Relaxed structures from a DFT study of MeSH adsorbed on bare Mo(110)

They can include metastable forms and reference structures, such as a clean host or a free molecule. Learned potentials proposed many of the starting structures, and made any amorphous part.

A slab (CH4Mo64S), relaxed in r2SCAN+rVV10 with the first 32 atoms held:
70
Lattice="10.8912 0 0 -3.6304 10.2683 0 0 0 28" pbc="T T F"
Mo 0.908 1.284 5
Mo 3.63 1.284 5
Mo 6.353 1.284 5
Mo 9.076 1.284 5
Mo 0 3.851 5
Mo 2.723 3.851 5
Mo 5.446 3.851 5
Mo 8.168 3.851 5
Mo -0.908 6.418 5
Mo 1.815 6.418 5
Mo 4.538 6.418 5
Mo 7.261 6.418 5
Mo -1.815 8.985 5
Mo 0.908 8.985 5
Mo 3.63 8.985 5
Mo 6.353 8.985 5
Mo 0 0 7.223
Mo 2.723 0 7.223
Mo 5.446 0 7.223
Mo 8.168 0 7.223
Mo -0.908 2.567 7.223
Mo 1.815 2.567 7.223
Mo 4.538 2.567 7.223
Mo 7.261 2.567 7.223
Mo -1.815 5.134 7.223
Mo 0.908 5.134 7.223
Mo 3.63 5.134 7.223
Mo 6.353 5.134 7.223
Mo -2.723 7.701 7.223
Mo 0 7.701 7.223
Mo 2.723 7.701 7.223
Mo 5.446 7.701 7.223
Mo 6.348 1.286 9.445
Mo 5.451 3.848 9.444
Mo 1.797 6.413 9.443
Mo -1.814 8.985 9.45
Mo 6.37 8.989 9.444
Mo 0.908 1.285 9.459
Mo 3.628 1.285 9.451
Mo 9.072 1.284 9.459
Mo -0.001 3.849 9.458
Mo 2.726 3.849 9.457
Mo 8.17 3.849 9.452
Mo -0.909 6.418 9.45
Mo 4.53 6.426 9.465
Mo 7.257 6.423 9.454
Mo 0.912 8.979 9.454
Mo 3.637 8.978 9.464
Mo 2.725 0.001 11.588
Mo 5.434 0.026 11.589
Mo 8.169 0.029 11.555
Mo -0.902 2.567 11.592
Mo 1.81 2.568 11.591
Mo 4.546 2.56 11.592
Mo 7.254 2.574 11.595
Mo 0.896 5.137 11.585
Mo 3.63 5.108 11.554
Mo 6.364 5.113 11.588
Mo 9.074 5.134 11.589
Mo 0.003 7.703 11.591
Mo 8.164 7.7 11.592
Mo -3.623 10.265 11.586
Mo 2.681 7.739 11.658
Mo 5.489 7.661 11.659
S 4.08 7.704 13.645
H 4.085 5.465 14.451
H 4.055 8.765 14.497
C 4.074 6.432 14.955
H 3.168 6.545 15.548
H 4.972 6.548 15.561

A slab (CH4Mo64S), relaxed in r2SCAN+rVV10 with the first 32 atoms held:
70
Lattice="10.8912 0 0 -3.6304 10.2683 0 0 0 28" pbc="T T F"
Mo 0.908 1.284 5
Mo 3.63 1.284 5
Mo 6.353 1.284 5
Mo 9.076 1.284 5
Mo 0 3.851 5
Mo 2.723 3.851 5
Mo 5.446 3.851 5
Mo 8.168 3.851 5
Mo -0.908 6.418 5
Mo 1.815 6.418 5
Mo 4.538 6.418 5
Mo 7.261 6.418 5
Mo -1.815 8.985 5
Mo 0.908 8.985 5
Mo 3.63 8.985 5
Mo 6.353 8.985 5
Mo 0 0 7.223
Mo 2.723 0 7.223
Mo 5.446 0 7.223
Mo 8.168 0 7.223
Mo -0.908 2.567 7.223
Mo 1.815 2.567 7.223
Mo 4.538 2.567 7.223
Mo 7.261 2.567 7.223
Mo -1.815 5.134 7.223
Mo 0.908 5.134 7.223
Mo 3.63 5.134 7.223
Mo 6.353 5.134 7.223
Mo -2.723 7.701 7.223
Mo 0 7.701 7.223
Mo 2.723 7.701 7.223
Mo 5.446 7.701 7.223
Mo 3.618 1.267 9.431
Mo 9.077 1.283 9.45
Mo 0 3.85 9.446
Mo 5.445 3.851 9.446
Mo 1.814 6.418 9.449
Mo 7.272 6.435 9.431
Mo 3.631 8.985 9.446
Mo 0.906 1.284 9.457
Mo 6.346 1.286 9.462
Mo 2.726 3.843 9.459
Mo 8.164 3.857 9.462
Mo -0.906 6.416 9.457
Mo 4.546 6.417 9.459
Mo -1.815 8.985 9.459
Mo 0.909 8.984 9.457
Mo 6.352 8.986 9.456
Mo 2.732 0.013 11.582
Mo 5.46 0.004 11.589
Mo 7.318 2.527 11.579
Mo -0.9 2.564 11.592
Mo 1.817 2.582 11.589
Mo 0.902 5.137 11.591
Mo 9.077 5.119 11.589
Mo 3.576 5.173 11.58
Mo -0.006 7.705 11.587
Mo 2.718 7.706 11.591
Mo 5.432 7.695 11.589
Mo 8.16 7.688 11.582
Mo -3.626 10.266 11.586
Mo 4.543 10.262 11.592
Mo 4.558 2.599 11.652
Mo 6.33 5.106 11.652
S 5.512 3.804 13.562
H 6.388 3.188 14.427
H 3.716 5.082 14.484
C 4.523 4.509 14.945
H 4.119 3.69 15.538
H 5.164 5.162 15.535

A slab (CH4Mo64S), relaxed in r2SCAN+rVV10 with the first 32 atoms held:
70
Lattice="10.8912 0 0 -3.6304 10.2683 0 0 0 28" pbc="T T F"
Mo 0.908 1.284 5
Mo 3.63 1.284 5
Mo 6.353 1.284 5
Mo 9.076 1.284 5
Mo 0 3.851 5
Mo 2.723 3.851 5
Mo 5.446 3.851 5
Mo 8.168 3.851 5
Mo -0.908 6.418 5
Mo 1.815 6.418 5
Mo 4.538 6.418 5
Mo 7.261 6.418 5
Mo -1.815 8.985 5
Mo 0.908 8.985 5
Mo 3.63 8.985 5
Mo 6.353 8.985 5
Mo 0 0 7.223
Mo 2.723 0 7.223
Mo 5.446 0 7.223
Mo 8.168 0 7.223
Mo -0.908 2.567 7.223
Mo 1.815 2.567 7.223
Mo 4.538 2.567 7.223
Mo 7.261 2.567 7.223
Mo -1.815 5.134 7.223
Mo 0.908 5.134 7.223
Mo 3.63 5.134 7.223
Mo 6.353 5.134 7.223
Mo -2.723 7.701 7.223
Mo 0 7.701 7.223
Mo 2.723 7.701 7.223
Mo 5.446 7.701 7.223
Mo 6.357 1.279 9.444
Mo 2.698 3.83 9.418
Mo -0.903 6.415 9.444
Mo 4.542 6.415 9.449
Mo 6.364 9.014 9.418
Mo 0.908 1.283 9.456
Mo 3.634 1.279 9.457
Mo 9.073 1.285 9.453
Mo -0.003 3.852 9.453
Mo 5.434 3.855 9.463
Mo 8.16 3.857 9.46
Mo 1.82 6.413 9.463
Mo 7.252 6.427 9.463
Mo -1.81 8.983 9.457
Mo 0.917 8.978 9.459
Mo 3.636 8.982 9.463
Mo 0.006 0 11.583
Mo 2.72 0.002 11.587
Mo 5.466 -0.001 11.59
Mo 8.171 0.009 11.593
Mo -0.883 2.55 11.582
Mo 1.817 2.562 11.583
Mo 4.532 2.562 11.573
Mo 7.26 2.567 11.614
Mo -1.815 5.135 11.614
Mo 0.899 5.128 11.593
Mo 3.592 5.113 11.603
Mo -2.72 7.708 11.573
Mo 0.007 7.682 11.59
Mo 2.676 7.734 11.628
Mo 5.453 7.744 11.603
Mo 6.375 5.119 11.683
H 7.657 4.212 12.769
S 4.889 6.169 13.343
C 5.096 6.021 15.152
H 5.041 4.964 15.403
H 6.07 6.435 15.406
H 4.295 6.58 15.633

A slab (CH4Mo64S), relaxed in r2SCAN+rVV10 with the first 32 atoms held:
70
Lattice="10.8912 0 0 -3.6304 10.2683 0 0 0 28" pbc="T T F"
Mo 0.908 1.284 5
Mo 3.63 1.284 5
Mo 6.353 1.284 5
Mo 9.076 1.284 5
Mo 0 3.851 5
Mo 2.723 3.851 5
Mo 5.446 3.851 5
Mo 8.168 3.851 5
Mo -0.908 6.418 5
Mo 1.815 6.418 5
Mo 4.538 6.418 5
Mo 7.261 6.418 5
Mo -1.815 8.985 5
Mo 0.908 8.985 5
Mo 3.63 8.985 5
Mo 6.353 8.985 5
Mo 0 0 7.223
Mo 2.723 0 7.223
Mo 5.446 0 7.223
Mo 8.168 0 7.223
Mo -0.908 2.567 7.223
Mo 1.815 2.567 7.223
Mo 4.538 2.567 7.223
Mo 7.261 2.567 7.223
Mo -1.815 5.134 7.223
Mo 0.908 5.134 7.223
Mo 3.63 5.134 7.223
Mo 6.353 5.134 7.223
Mo -2.723 7.701 7.223
Mo 0 7.701 7.223
Mo 2.723 7.701 7.223
Mo 5.446 7.701 7.223
Mo 9.072 1.288 9.444
Mo 5.435 3.821 9.419
Mo 1.81 6.42 9.444
Mo -1.791 9.004 9.418
Mo 0.904 1.288 9.457
Mo 3.63 1.284 9.456
Mo 6.356 1.282 9.453
Mo -0.009 3.857 9.459
Mo 2.718 3.852 9.457
Mo 8.163 3.853 9.463
Mo -0.912 6.422 9.463
Mo 4.546 6.408 9.463
Mo 7.257 6.42 9.45
Mo 0.91 8.983 9.453
Mo 3.638 8.979 9.459
Mo 6.365 8.98 9.463
Mo 0.006 0.004 11.573
Mo 2.721 0.004 11.584
Mo 5.422 0.017 11.582
Mo 8.168 0.001 11.614
Mo 1.818 2.565 11.587
Mo 4.533 2.567 11.584
Mo 7.258 2.558 11.594
Mo 9.964 2.567 11.59
Mo -1.766 5.1 11.626
Mo 3.628 5.127 11.573
Mo 6.348 5.093 11.605
Mo 0.901 5.152 11.59
Mo -2.686 7.72 11.606
Mo 0.007 7.707 11.594
Mo 2.722 7.701 11.615
Mo 5.421 7.718 11.679
H 4.143 8.623 12.768
S 6.894 6.677 13.347
C 6.649 6.847 15.151
H 5.675 6.425 15.389
H 6.687 7.908 15.387
H 7.445 6.304 15.656

A slab (CH4Mo64S), relaxed in rev-vdW-DF2 with the first 32 atoms held:
70
Lattice="10.9054 0 0 -3.6351 10.2817 0 0 0 28.0364" pbc="T T F"
Mo 0.909 1.286 5.007
Mo 3.635 1.286 5.007
Mo 6.361 1.286 5.007
Mo 9.088 1.286 5.007
Mo 0 3.856 5.007
Mo 2.727 3.856 5.007
Mo 5.453 3.856 5.007
Mo 8.179 3.856 5.007
Mo -0.909 6.426 5.007
Mo 1.817 6.426 5.007
Mo 4.544 6.426 5.007
Mo 7.27 6.426 5.007
Mo -1.817 8.997 5.007
Mo 0.909 8.997 5.007
Mo 3.635 8.997 5.007
Mo 6.361 8.997 5.007
Mo 0 0 7.232
Mo 2.727 0 7.232
Mo 5.453 0 7.232
Mo 8.179 0 7.232
Mo -0.909 2.57 7.232
Mo 1.817 2.57 7.232
Mo 4.544 2.57 7.232
Mo 7.27 2.57 7.232
Mo -1.817 5.141 7.232
Mo 0.909 5.141 7.232
Mo 3.635 5.141 7.232
Mo 6.361 5.141 7.232
Mo -2.727 7.711 7.232
Mo 0 7.711 7.232
Mo 2.727 7.711 7.232
Mo 5.453 7.711 7.232
Mo 0.908 1.286 9.469
Mo 3.633 1.287 9.462
Mo 6.357 1.288 9.457
Mo 9.085 1.287 9.467
Mo 0 3.855 9.469
Mo 2.729 3.853 9.465
Mo 5.457 3.852 9.455
Mo 8.181 3.854 9.462
Mo -0.911 6.427 9.461
Mo 1.8 6.421 9.454
Mo 4.536 6.436 9.476
Mo 7.266 6.431 9.464
Mo -1.816 8.996 9.461
Mo 0.915 8.991 9.465
Mo 3.643 8.988 9.476
Mo 6.378 9.001 9.454
Mo 0.006 -0.001 11.599
Mo 2.729 0 11.601
Mo 5.442 0.026 11.602
Mo 8.183 0.031 11.566
Mo -0.904 2.571 11.605
Mo 1.814 2.572 11.604
Mo 4.551 2.564 11.607
Mo 7.264 2.578 11.608
Mo 0.899 5.143 11.599
Mo 3.631 5.115 11.566
Mo 6.372 5.119 11.601
Mo 9.085 5.141 11.601
Mo 0.003 7.712 11.606
Mo 8.176 7.711 11.607
Mo 2.682 7.749 11.67
Mo 5.501 7.67 11.671
S 4.088 7.718 13.662
H 4.122 5.47 14.484
H 4.065 8.792 14.519
C 4.094 6.445 14.99
H 3.175 6.55 15.581
H 4.993 6.58 15.605

A slab (CH4Mo64S), relaxed in vdW-DF2 with the first 32 atoms held:
70
Lattice="11.1831 0 0 -3.7277 10.5435 0 0 0 28.7504" pbc="T T F"
Mo 0.932 1.318 5.134
Mo 3.727 1.318 5.134
Mo 6.523 1.318 5.134
Mo 9.319 1.318 5.134
Mo 0 3.954 5.134
Mo 2.796 3.954 5.134
Mo 5.592 3.954 5.134
Mo 8.387 3.954 5.134
Mo -0.932 6.59 5.134
Mo 1.864 6.59 5.134
Mo 4.66 6.59 5.134
Mo 7.456 6.59 5.134
Mo -1.864 9.226 5.134
Mo 0.932 9.226 5.134
Mo 3.727 9.226 5.134
Mo 6.523 9.226 5.134
Mo 0 0 7.417
Mo 2.796 0 7.417
Mo 5.592 0 7.417
Mo 8.387 0 7.417
Mo -0.932 2.636 7.417
Mo 1.864 2.636 7.417
Mo 4.66 2.636 7.417
Mo 7.456 2.636 7.417
Mo -1.864 5.272 7.417
Mo 0.932 5.272 7.417
Mo 3.727 5.272 7.417
Mo 6.523 5.272 7.417
Mo -2.796 7.907 7.417
Mo 0 7.907 7.417
Mo 2.796 7.907 7.417
Mo 5.592 7.907 7.417
Mo 0.93 1.319 9.713
Mo 3.726 1.319 9.705
Mo 6.518 1.322 9.699
Mo 9.316 1.321 9.71
Mo 5.598 3.95 9.698
Mo 0.001 3.953 9.713
Mo 2.798 3.95 9.708
Mo 8.389 3.952 9.706
Mo -0.934 6.591 9.706
Mo 1.846 6.587 9.701
Mo 4.651 6.603 9.726
Mo 7.449 6.596 9.709
Mo -1.861 9.225 9.706
Mo 0.94 9.218 9.711
Mo 3.736 9.213 9.725
Mo 6.539 9.228 9.702
Mo 0.006 0.003 11.896
Mo 5.578 0.028 11.897
Mo 8.398 0.045 11.855
Mo -0.923 2.639 11.903
Mo 1.856 2.634 11.901
Mo 4.667 2.628 11.903
Mo 7.449 2.645 11.905
Mo 3.717 5.232 11.854
Mo 6.535 5.248 11.896
Mo 0.924 5.27 11.896
Mo 9.316 5.274 11.898
Mo 0.012 7.906 11.904
Mo 8.376 7.91 11.904
Mo -0.928 10.542 11.897
Mo 5.65 7.858 11.979
Mo 2.741 7.952 11.98
S 4.195 7.928 14.067
H 4.178 9.01 14.901
H 4.212 5.68 14.97
C 4.201 6.656 15.45
H 3.296 6.789 16.041
H 5.099 6.801 16.047

A slab (CH4Mo64S), relaxed in RPBE with the first 32 atoms held:
70
Lattice="10.9969 0 0 -3.6656 10.3679 0 0 0 28.2716" pbc="T T F"
Mo 0.917 1.297 5.049
Mo 3.665 1.297 5.049
Mo 6.415 1.297 5.049
Mo 9.164 1.297 5.049
Mo 0 3.888 5.049
Mo 2.749 3.888 5.049
Mo 5.499 3.888 5.049
Mo 8.247 3.888 5.049
Mo -0.917 6.48 5.049
Mo 1.833 6.48 5.049
Mo 4.582 6.48 5.049
Mo 7.331 6.48 5.049
Mo -1.833 9.072 5.049
Mo 0.917 9.072 5.049
Mo 3.665 9.072 5.049
Mo 6.415 9.072 5.049
Mo 0 0 7.293
Mo 2.749 0 7.293
Mo 5.499 0 7.293
Mo 8.247 0 7.293
Mo -0.917 2.592 7.293
Mo 1.833 2.592 7.293
Mo 4.582 2.592 7.293
Mo 7.331 2.592 7.293
Mo -1.833 5.184 7.293
Mo 0.917 5.184 7.293
Mo 3.665 5.184 7.293
Mo 6.415 5.184 7.293
Mo -2.749 7.776 7.293
Mo 0 7.776 7.293
Mo 2.749 7.776 7.293
Mo 5.499 7.776 7.293
Mo 3.664 1.297 9.544
Mo 6.41 1.3 9.539
Mo 9.16 1.299 9.55
Mo 2.752 3.885 9.547
Mo 5.503 3.885 9.538
Mo 8.249 3.887 9.545
Mo -0.919 6.481 9.544
Mo 1.815 6.475 9.536
Mo 7.325 6.487 9.549
Mo -1.83 9.071 9.544
Mo 6.431 9.077 9.538
Mo 0.916 1.297 9.551
Mo 0 3.887 9.551
Mo 4.573 6.49 9.561
Mo 0.924 9.064 9.551
Mo 3.674 9.063 9.559
Mo 2.752 0 11.695
Mo 5.487 0.026 11.695
Mo 8.252 0.034 11.658
Mo -0.911 2.594 11.697
Mo 1.828 2.591 11.696
Mo 4.589 2.586 11.699
Mo 7.325 2.6 11.701
Mo 0.908 5.187 11.691
Mo 3.662 5.156 11.66
Mo 6.424 5.164 11.695
Mo 9.161 5.184 11.695
Mo 0.005 7.777 11.699
Mo 8.244 7.776 11.7
Mo -3.658 10.366 11.691
Mo 5.54 7.737 11.776
Mo 2.715 7.813 11.776
S 4.129 7.823 13.8
H 4.118 8.926 14.613
H 4.186 5.613 14.764
C 4.154 6.614 15.209
H 3.241 6.748 15.802
H 5.056 6.796 15.806

A slab (CH4Mo64S), relaxed in rev-vdW-DF2 with the first 32 atoms held:
70
Lattice="10.9054 0 0 -3.6351 10.2817 0 0 0 28.0364" pbc="T T F"
Mo 0.909 1.286 5.007
Mo 3.635 1.286 5.007
Mo 6.361 1.286 5.007
Mo 9.088 1.286 5.007
Mo 0 3.856 5.007
Mo 2.727 3.856 5.007
Mo 5.453 3.856 5.007
Mo 8.179 3.856 5.007
Mo -0.909 6.426 5.007
Mo 1.817 6.426 5.007
Mo 4.544 6.426 5.007
Mo 7.27 6.426 5.007
Mo -1.817 8.997 5.007
Mo 0.909 8.997 5.007
Mo 3.635 8.997 5.007
Mo 6.361 8.997 5.007
Mo 0 0 7.232
Mo 2.727 0 7.232
Mo 5.453 0 7.232
Mo 8.179 0 7.232
Mo -0.909 2.57 7.232
Mo 1.817 2.57 7.232
Mo 4.544 2.57 7.232
Mo 7.27 2.57 7.232
Mo -1.817 5.141 7.232
Mo 0.909 5.141 7.232
Mo 3.635 5.141 7.232
Mo 6.361 5.141 7.232
Mo -2.727 7.711 7.232
Mo 0 7.711 7.232
Mo 2.727 7.711 7.232
Mo 5.453 7.711 7.232
Mo 2.703 3.839 9.431
Mo 6.369 9.024 9.43
Mo 0.909 1.285 9.468
Mo 3.638 1.282 9.468
Mo 6.365 1.281 9.454
Mo 9.086 1.285 9.463
Mo -0.001 3.857 9.463
Mo 5.44 3.862 9.475
Mo 8.172 3.86 9.467
Mo -0.904 6.424 9.454
Mo 1.822 6.42 9.473
Mo 4.55 6.422 9.463
Mo 7.26 6.436 9.475
Mo -1.814 8.994 9.468
Mo 0.915 8.992 9.467
Mo 3.642 8.994 9.473
Mo 0.005 -0.001 11.599
Mo 2.724 0.002 11.601
Mo 5.467 0.004 11.605
Mo 8.184 0.006 11.607
Mo -0.886 2.554 11.594
Mo 1.82 2.566 11.599
Mo 4.536 2.563 11.585
Mo 7.275 2.562 11.625
Mo -1.808 5.139 11.626
Mo 0.904 5.134 11.608
Mo 3.597 5.129 11.624
Mo -2.722 7.721 11.585
Mo 0.001 7.696 11.605
Mo 2.669 7.752 11.624
Mo 5.451 7.751 11.623
Mo 6.396 5.116 11.684
H 7.671 4.215 12.787
S 4.952 6.139 13.371
C 5.239 5.948 15.18
H 5.194 4.877 15.411
H 6.23 6.359 15.402
H 4.454 6.5 15.71

A slab (CH4Mo64S), relaxed in vdW-DF2 with the first 32 atoms held:
70
Lattice="11.1831 0 0 -3.7277 10.5435 0 0 0 28.7504" pbc="T T F"
Mo 0.932 1.318 5.134
Mo 3.727 1.318 5.134
Mo 6.523 1.318 5.134
Mo 9.319 1.318 5.134
Mo 0 3.954 5.134
Mo 2.796 3.954 5.134
Mo 5.592 3.954 5.134
Mo 8.387 3.954 5.134
Mo -0.932 6.59 5.134
Mo 1.864 6.59 5.134
Mo 4.66 6.59 5.134
Mo 7.456 6.59 5.134
Mo -1.864 9.226 5.134
Mo 0.932 9.226 5.134
Mo 3.727 9.226 5.134
Mo 6.523 9.226 5.134
Mo 0 0 7.417
Mo 2.796 0 7.417
Mo 5.592 0 7.417
Mo 8.387 0 7.417
Mo -0.932 2.636 7.417
Mo 1.864 2.636 7.417
Mo 4.66 2.636 7.417
Mo 7.456 2.636 7.417
Mo -1.864 5.272 7.417
Mo 0.932 5.272 7.417
Mo 3.727 5.272 7.417
Mo 6.523 5.272 7.417
Mo -2.796 7.907 7.417
Mo 0 7.907 7.417
Mo 2.796 7.907 7.417
Mo 5.592 7.907 7.417
Mo 0.933 1.317 9.711
Mo 3.73 1.315 9.712
Mo 6.529 1.313 9.698
Mo 9.318 1.317 9.707
Mo 2.774 3.943 9.681
Mo 0 3.955 9.707
Mo 5.578 3.961 9.721
Mo 8.382 3.958 9.708
Mo -0.925 6.586 9.698
Mo 1.869 6.582 9.715
Mo 4.667 6.585 9.719
Mo 7.444 6.6 9.721
Mo -1.861 9.224 9.712
Mo 0.934 9.224 9.706
Mo 3.736 9.223 9.715
Mo 6.526 9.249 9.681
Mo 0.006 0.002 11.9
Mo 2.794 0.001 11.899
Mo 5.605 0.006 11.902
Mo 8.397 0.001 11.903
Mo -0.903 2.615 11.887
Mo 1.864 2.63 11.9
Mo 4.647 2.624 11.876
Mo 7.461 2.627 11.923
Mo -1.854 5.269 11.923
Mo 0.934 5.262 11.902
Mo 3.689 5.26 11.939
Mo -2.789 7.923 11.876
Mo -0.002 7.892 11.902
Mo 5.59 7.948 11.939
Mo 2.725 7.957 11.901
Mo 6.565 5.242 11.969
H 7.854 4.331 13.082
S 5.131 6.255 13.767
C 5.613 5.908 15.556
H 5.585 4.83 15.698
H 6.617 6.299 15.705
H 4.894 6.41 16.2

A slab (CH4Mo64S), relaxed in RPBE with the first 32 atoms held:
70
Lattice="10.9969 0 0 -3.6656 10.3679 0 0 0 28.2716" pbc="T T F"
Mo 0.917 1.297 5.049
Mo 3.665 1.297 5.049
Mo 6.415 1.297 5.049
Mo 9.164 1.297 5.049
Mo 0 3.888 5.049
Mo 2.749 3.888 5.049
Mo 5.499 3.888 5.049
Mo 8.247 3.888 5.049
Mo -0.917 6.48 5.049
Mo 1.833 6.48 5.049
Mo 4.582 6.48 5.049
Mo 7.331 6.48 5.049
Mo -1.833 9.072 5.049
Mo 0.917 9.072 5.049
Mo 3.665 9.072 5.049
Mo 6.415 9.072 5.049
Mo 0 0 7.293
Mo 2.749 0 7.293
Mo 5.499 0 7.293
Mo 8.247 0 7.293
Mo -0.917 2.592 7.293
Mo 1.833 2.592 7.293
Mo 4.582 2.592 7.293
Mo 7.331 2.592 7.293
Mo -1.833 5.184 7.293
Mo 0.917 5.184 7.293
Mo 3.665 5.184 7.293
Mo 6.415 5.184 7.293
Mo -2.749 7.776 7.293
Mo 0 7.776 7.293
Mo 2.749 7.776 7.293
Mo 5.499 7.776 7.293
Mo 0.916 1.296 9.55
Mo 3.668 1.293 9.55
Mo 6.419 1.291 9.536
Mo 9.162 1.296 9.546
Mo -0.001 3.89 9.546
Mo 2.726 3.872 9.514
Mo -0.911 6.478 9.536
Mo 4.589 6.475 9.548
Mo -1.829 9.07 9.549
Mo 0.923 9.067 9.549
Mo 6.422 9.099 9.514
Mo 5.485 3.894 9.557
Mo 8.239 3.894 9.551
Mo 1.838 6.473 9.556
Mo 7.321 6.491 9.557
Mo 3.673 9.069 9.556
Mo 0.004 0 11.692
Mo 2.747 0.001 11.692
Mo 5.513 0.003 11.697
Mo 8.253 0.005 11.7
Mo -0.892 2.575 11.688
Mo 1.834 2.589 11.691
Mo 4.574 2.586 11.677
Mo 7.336 2.587 11.719
Mo -1.827 5.181 11.719
Mo 0.913 5.177 11.7
Mo 3.638 5.176 11.725
Mo -2.746 7.785 11.677
Mo 0.002 7.76 11.697
Mo 2.689 7.818 11.716
Mo 5.496 7.805 11.724
Mo 6.446 5.161 11.79
H 7.734 4.251 12.877
S 4.998 6.186 13.502
C 5.258 6.003 15.333
H 5.198 4.936 15.573
H 6.249 6.405 15.571
H 4.471 6.567 15.848
